Relaxed structures from a DFT study of an N dangling bond (backed by two Si and one Ga) near the interface of Si3N4 on the polar faces of Al0.25Ga0.75N

They can include metastable forms and reference structures, such as a clean host or a free molecule. Learned potentials proposed many of the starting structures, and made any amorphous part.

A reaction's end (Al20Ga55H23N146Si50), relaxed in r2SCAN:
294
Lattice="11.4786 0 0 -0.4415 11.4701 0 -0.3003 -0.2072 23.7841" pbc="T T T"
H 7.274 10.309 0.014
N 10.193 1.202 0.469
N 0.037 6.633 0.539
N 9.169 4.41 0.679
N 6.987 1.981 0.773
N 3.827 2.717 0.832
N 0.744 3.524 0.836
N 6.086 5.028 0.766
N 2.123 8.898 0.83
N 10.559 9.681 0.811
N 4.299 11.082 0.773
N 1.632 0.417 0.935
N 3.099 5.807 0.936
N 8.3 7.371 0.915
N 5.241 8.043 0.902
N 7.465 10.422 0.999
Ga 8.737 2.499 1.238
Al 0.401 1.679 1.348
Ga 10.136 7.858 1.327
Al 9.247 10.968 1.305
Ga 6.534 0.278 1.414
Ga 3.355 0.895 1.431
Ga 5.685 3.189 1.392
Ga 10.947 4.874 1.398
Ga 7.831 5.573 1.444
Al 4.76 6.27 1.445
Ga 1.788 7.049 1.368
Al 0.837 10.188 1.402
Ga 2.575 4.101 1.451
Ga 6.983 8.632 1.537
Ga 3.899 9.33 1.486
N 8.788 2.514 3.245
N 9.227 10.936 3.222
N 0.356 1.754 3.262
N 5.662 3.32 3.349
N 10.962 4.845 3.307
N 10.101 7.84 3.286
N 0.86 10.073 3.312
N 6.527 0.205 3.361
N 3.49 0.953 3.375
N 2.574 4.056 3.397
N 7.824 5.546 3.365
N 4.823 6.327 3.365
N 1.734 7.109 3.364
N 6.947 8.611 3.444
N 3.896 9.317 3.41
Ga 1.683 0.442 3.909
Ga 10.095 1.24 3.933
Ga 6.996 2.011 3.924
Ga 9.201 4.285 3.947
Al 3.041 5.828 3.92
Ga 10.546 9.647 3.921
Ga 3.902 2.754 3.977
Ga 0.803 3.516 3.959
Al 6.086 5.055 3.969
Ga -0.034 6.607 3.988
Ga 8.331 7.341 3.973
Al 5.215 8.076 4.008
Al 2.136 8.853 3.986
Ga 7.455 10.432 3.961
Ga 4.344 11.14 4.022
N 3 5.841 5.844
N 1.696 0.455 5.879
N 10.095 1.223 5.883
N 6.988 1.954 5.894
N 3.898 2.75 5.916
N 0.776 3.54 5.912
N 9.254 4.297 5.897
N 6.109 5.041 5.853
N -0.029 6.552 5.938
N 8.336 7.356 5.909
N 5.193 8.125 5.887
N 2.166 8.845 5.886
N 10.535 9.646 5.871
N 7.424 10.45 5.911
N 4.373 11.122 5.972
Al 6.551 0.207 6.522
Ga 3.461 0.961 6.541
Ga 0.385 1.732 6.544
Ga 8.761 2.496 6.505
Ga 5.671 3.257 6.524
Ga 2.571 4.047 6.514
Al 10.985 4.795 6.522
Ga 7.876 5.554 6.495
Ga 4.775 6.316 6.514
Al 1.723 7.091 6.489
Ga 10.115 7.868 6.528
Ga 6.978 8.64 6.501
Al 3.894 9.36 6.517
Ga 0.833 10.137 6.534
Ga 9.212 10.911 6.535
N 6.544 0.207 8.425
N 8.756 2.5 8.446
N 10.999 4.776 8.42
N 7.832 5.548 8.432
N 1.728 7.089 8.379
N 6.948 8.622 8.446
N 3.923 9.322 8.406
N 3.44 0.999 8.497
N 0.419 1.686 8.51
N 5.636 3.282 8.481
N 2.617 4 8.473
N 4.83 6.31 8.473
N 10.11 7.901 8.47
N 0.85 10.179 8.499
N 9.216 10.909 8.485
Ga 9.205 4.305 9.03
Al 6.111 5.029 9.047
Ga -0.035 6.591 9.026
Ga 8.318 7.356 9.013
Al 5.224 8.086 9.026
Al 1.737 0.443 9.122
Ga 10.085 1.233 9.097
Ga 6.978 1.991 9.079
Al 3.905 2.752 9.088
Ga 0.854 3.492 9.13
Ga 3.022 5.807 9.087
Ga 2.153 8.852 9.113
Ga 7.436 10.404 9.087
Ga 4.316 11.127 9.052
Ga 10.565 9.687 9.181
N 6.132 4.998 10.942
N 8.344 7.378 10.923
N 5.211 8.082 10.914
N 1.739 0.431 11.016
N 10.042 1.302 11.039
N 7.023 1.973 11.05
N 3.91 2.761 10.988
N 9.198 4.304 10.96
N 2.964 5.832 11.037
N -0.015 6.621 10.952
N 4.276 11.038 10.992
N 0.838 3.434 11.122
N 2.173 8.802 11.081
N 7.443 10.409 11.052
N 10.561 9.744 11.191
Ga 10.986 4.838 11.52
Ga 6.47 0.157 11.587
Al 0.348 1.563 11.644
Al 8.75 2.575 11.565
Ga 5.666 3.228 11.623
Ga 7.863 5.62 11.581
Ga 4.783 6.269 11.552
Ga 10.103 7.894 11.596
Ga 6.984 8.597 11.561
Al 3.922 9.262 11.599
Ga 3.491 0.959 11.676
Al 1.67 7.068 11.677
Ga 2.606 4.041 11.773
Ga 9.156 11.028 11.773
Ga 0.931 10.141 11.873
H 0.181 0.619 13.01
H -0.058 2.853 13.002
H 10.72 2.602 13.076
H 3.705 1.122 13.265
N 6.072 0.014 13.418
N 8.839 2.949 13.397
N 10.783 5.185 13.464
N 8.062 5.782 13.501
N 5.004 6.112 13.452
N 9.987 7.816 13.492
N 6.97 8.291 13.452
N 1.386 7.15 13.552
N 4.048 8.694 13.555
N 5.558 3.141 13.72
N 2.943 4.28 13.66
N 8.983 0.011 13.817
N 1.564 9.834 13.815
H 6.535 3.379 13.932
H -0.027 4.533 13.901
Si 9.118 4.572 13.944
H 4.25 9.63 13.945
Si 8.387 7.427 14.006
Si 5.479 7.623 14.042
Si -0.223 6.841 14.117
Si 4.551 4.659 14.207
Si 2.371 8.35 14.317
Si 5.565 1.341 14.445
H 9.29 10.991 14.36
Si 6.923 11.18 14.489
Si 8.779 1.724 14.588
H 0.585 2.519 14.56
N 0.58 3.385 15.085
Si 2.191 3.93 15.144
Si 0.863 10.619 15.087
N 7.212 1.379 15.169
N 1.488 0.825 15.37
N 10.644 10.644 15.543
N 9.194 4.327 15.612
N 10.082 1.851 15.746
N 3.365 2.739 15.711
N 8.455 7.866 15.715
N 4.626 0.459 15.771
N 5.674 7.656 15.756
N 6.563 10.176 15.793
N 4.698 4.837 15.943
N -0.394 6.796 15.873
N 2.795 8.06 16.01
Si -0.14 0.8 16.146
Si 2.994 1.181 16.146
Si 10.604 3.467 16.053
H 9.037 5.127 16.213
N 1.951 5.284 16.259
Si 7.021 8.59 16.298
N 1.278 10.05 16.741
Si 4.531 3.346 16.842
Si 9.794 7.592 16.753
Si 4.359 7.938 16.752
Si 5.248 10.869 16.782
H 6.407 2.058 16.921
Si 0.493 5.767 17.016
Si 3.446 5.404 17.063
Si -0.37 10.2 17.158
Si 2.495 9.181 17.446
N 4.232 9.581 17.396
N 11.055 4.228 17.487
N 5.687 2.366 17.583
H 6.8 6.049 17.696
N 2.568 1.363 17.792
N 10.296 8.919 17.802
N -0.168 0.321 17.865
N 9.385 6.444 17.948
N 6.842 0.125 18.033
N 4.056 6.71 17.958
N 7.072 8.769 18.011
N 3.486 4.01 18.056
H 2.009 0.629 18.201
H 8.716 2.153 18.542
N 0.594 6.756 18.451
Si 7.916 5.999 18.653
Si 7.359 10.363 18.736
Si 2.656 2.743 18.795
Si 10.048 3.897 18.922
Si 5.908 1.282 19.011
N 9.631 2.215 18.982
N 8.343 4.436 19.203
Si 10.555 6.521 19.232
N 2.092 8.86 19.186
Si 10.344 0.691 19.284
N 8.964 10.676 19.366
Si 10.099 9.303 19.503
Si 6.489 8.131 19.577
Si 4.265 6.288 19.682
N 4.967 -0.053 19.811
N 1.281 3.038 19.824
Si 1.595 7.279 19.798
N 10.916 4.99 19.945
N 3.793 2.313 19.984
N 5.414 4.912 20.022
N 2.554 5.87 20.131
N 7.486 6.868 20.107
N 4.882 7.932 20.133
N 6.387 2.485 20.232
N 9.888 7.779 20.179
N 6.627 9.761 20.175
Si 7.097 4.054 20.299
N 2.128 0.327 20.364
Si 1.706 10.072 20.435
Si 1.113 4.663 20.474
N -0.04 9.896 20.457
Si 4.881 3.378 20.612
Si 3.761 0.75 20.651
Si 4.77 9.745 20.658
Si 1.115 1.604 20.909
N 10.975 0.941 20.999
H -0.399 10.709 20.974
Si 8.683 7.381 21.329
N 0.697 7.378 21.42
H 0.155 8.242 21.38
N 3.126 9.885 21.529
Si 7.249 10.103 21.772
N 8.355 0.292 22.013
N 7.339 4.327 22.037
N 0.767 4.836 22.188
N 9.537 6.038 22.221
N 8.195 8.756 22.179
N 4.061 0.948 22.33
N 4.498 3.655 22.269
N 5.519 10.156 22.261
H 7.553 0.836 22.355
Si 9.797 1.263 22.375
N 1.658 2.303 22.395
N 10.099 3.043 22.377
H 5.463 6.147 22.396
Si -0.171 6.249 22.504
Si 8.949 4.411 22.69
Si 5.756 4.756 22.798
Si 4.039 10.834 22.809
Si 3.413 2.419 22.896
Si 0.362 3.356 22.898
H 1.898 8.669 23.592
H 10.204 9.448 23.571
H 7.941 7.32 23.689
H 4.972 7.892 23.665
